Relaxed point defects in TiPbO4 (P4/n)

Each is one defect in a periodic cell, named by the atoms that it adds and removes. Nearby atoms may have rearranged, and its site needn't be the most stable one. Unless it was free, the lattice is the bulk crystal's, which may come from another functional.

One Ti vacancy (O64Pb16Ti15, net moment 2 μB), relaxed in r2SCAN+rVV10:
95
Lattice="0 10.593 -6.4196 10.593 10.593 -12.8392 0 -21.1859 0" pbc="T T T"
O 9.722 -0.293 -17.067
O 9.579 10.176 -17.076
O 9.425 12.72 -17.061
O 9.637 2.229 -17
O 10.178 6.442 -17.007
O 10.187 16.864 -16.957
Pb 9.668 4.327 -16.875
Pb 9.661 14.777 -16.891
Pb 9.574 1.002 -15.258
Pb 9.726 11.533 -15.179
O 7.435 0.979 -15.118
O 8.468 4.337 -15.11
O 7.609 11.584 -15.055
O 8.47 14.947 -15.1
Ti 9.857 -6.394 -13.553
O 6.252 -4.83 -13.56
O 10.181 -4.302 -13.556
O 9.724 -0.421 -13.644
Ti 6.044 1.156 -13.569
Ti 9.895 4.183 -13.576
O 6.257 5.743 -13.554
Ti 6.06 11.771 -13.575
O 9.77 2.301 -13.524
O 6.155 3.009 -13.48
O 10.183 6.282 -13.531
O 6.199 13.641 -13.488
O 9.73 -8.237 -13.409
O 9.804 10.334 -13.385
O 7.598 0.795 -12.34
O 8.343 4.443 -12.272
Ti 9.316 -9.726 -12.15
O 8.332 -6.108 -12.214
Ti 6.468 -5.997 -12.162
O 7.496 11.494 -12.221
O 4.878 11.551 -12.194
Ti 9.53 0.716 -12.142
O 4.996 0.854 -12.057
Ti 6.491 4.562 -12.149
Ti 4.801 -1.208 -11.9
O 6.289 -7.408 -10.594
O 6.331 -4.856 -10.582
O 6.364 3.159 -10.608
O 6.308 5.715 -10.597
O 5.796 9.578 -10.6
Pb 4.228 -4.372 -10.469
O 5.963 -1.136 -10.517
Pb 6.541 1.07 -10.463
Pb 4.188 6.176 -10.489
Pb 6.188 -9.475 -10.444
Pb 4.383 9.458 -8.936
Pb 6.395 -6.22 -8.817
Pb 4.386 -1.048 -8.813
O 5.022 1.003 -8.808
Pb 6.397 4.366 -8.831
O 4.83 -9.598 -8.697
O 4.291 -5.701 -8.702
O 4.296 -3.126 -8.718
O 4.287 4.855 -8.71
O 4.308 7.401 -8.713
O 5.542 -11.574 -7.177
O 5.806 -0.932 -7.157
Ti 1.203 -0.734 -7.154
Ti 4.152 -4.557 -7.137
O 3.103 -0.845 -7.062
Ti 4.129 6.018 -7.144
O 2.291 -4.418 -7.041
O 2.292 6.159 -7.035
O 4.412 -13.609 -5.804
O 4.362 -5.771 -5.765
O 4.464 -3.044 -5.82
O 0.947 -2.201 -5.811
Ti 4.635 -1.179 -5.756
O 0.967 0.479 -5.803
O 0.447 -6.17 -5.714
Ti 0.755 -4.077 -5.715
O 0.453 4.339 -5.738
O 4.378 4.847 -5.748
Ti 0.78 6.448 -5.699
O 1.671 -9.33 -5.626
O 0.974 8.236 -5.602
O 2.266 -8.407 -5.127
O 3.263 -11.513 -4.271
O 3.251 -0.921 -4.279
O 2.13 -4.349 -4.21
O 2.166 -15.049 -4.148
Pb 1.117 -11.651 -4.04
Pb 1.149 -0.869 -4.008
O 1.138 0.786 -2.699
Pb 0.978 -14.862 -2.392
O 1.14 -10.227 -2.391
Pb 0.949 -4.07 -2.389
O 0.421 -16.956 -2.262
O 1.115 -12.779 -2.25
O 0.444 -6.2 -2.307
O 1.403 -2.075 -2.318
